Crystal record: Cs5LiO2Te (P4/mmm)

Cs5LiO2Te was derived from K5LiO2Te (P4/mmm; itself a randomly generated crystal) by replacing K by Cs.

How was it computed?
We optimised the atoms and lattice with plane-wave r2SCAN in VASP, keeping the symmetry. We then ran G0W0@PBE (VASP) on the result. For comparison we relaxed it with PBEsol (Quantum ESPRESSO).

Computing times, on virtual CPUs of a shared AMD EPYC server
Method | k-points | One run
r2SCAN (VASP) | 5×5×3 | not given
PBEsol (Quantum ESPRESSO) | 5×5×3 | 3 min on 6 CPUs
PBE0@PBE (GPAW) | 3×3×2 | not given
G0W0@PBE (VASP) | 2×2×1 | not given
One run is the wall time to compute the 9-atom cell from scratch, at fixed geometry with those k-points, plus any analysis of its bands, orbitals and charges, which differs between methods.

The G0W0@PBE gap is rough, as its k-mesh is coarse. Spin-orbit coupling is left out of the properties listed below, though the crystal holds Te.

What does the calculation predict?
Method | Band gap (eV) | Formation energy (eV/atom) | Volume per atom (Å³) | Harmonic-mean electron mass (m_e)
r2SCAN | 1.12 | −1.289 | 37.96 | 0.418
G0W0@PBE | 1.71 | n/a | n/a | n/a
PBEsol | 0.96 | −1.161 | 35.99 | 0.361

In r2SCAN the gap is nearly direct; the valence edge is mainly O p. The hybrid PBE0@PBE in the program GPAW disagrees on the band gap, giving 2.88 eV. mBJ in the program VASP has no result, as it failed a test of convergence.

What is known of its stability?
At 0 K, the machine-learned potential MACE-MPA-0 finds no imaginary vibration in a supercell of 36 atoms.

Where are the atoms?
The crystal is tetragonal (P4/mmm). Its primitive cell in POSCAR format:
Cs5LiO2Te
1.0
4.1488 0 4.1488
4.1488 0 -4.1488
0 9.9252 0
Li O Cs Te
1 2 5 1
Direct
0.5 0.5 0
0.5 0.5 0.1792
0.5 0.5 0.8208
0 0.5 0.233
0.5 0 0.233
0.5 0.5 0.5
0.5 0 0.767
0 0.5 0.767
0 0 0.5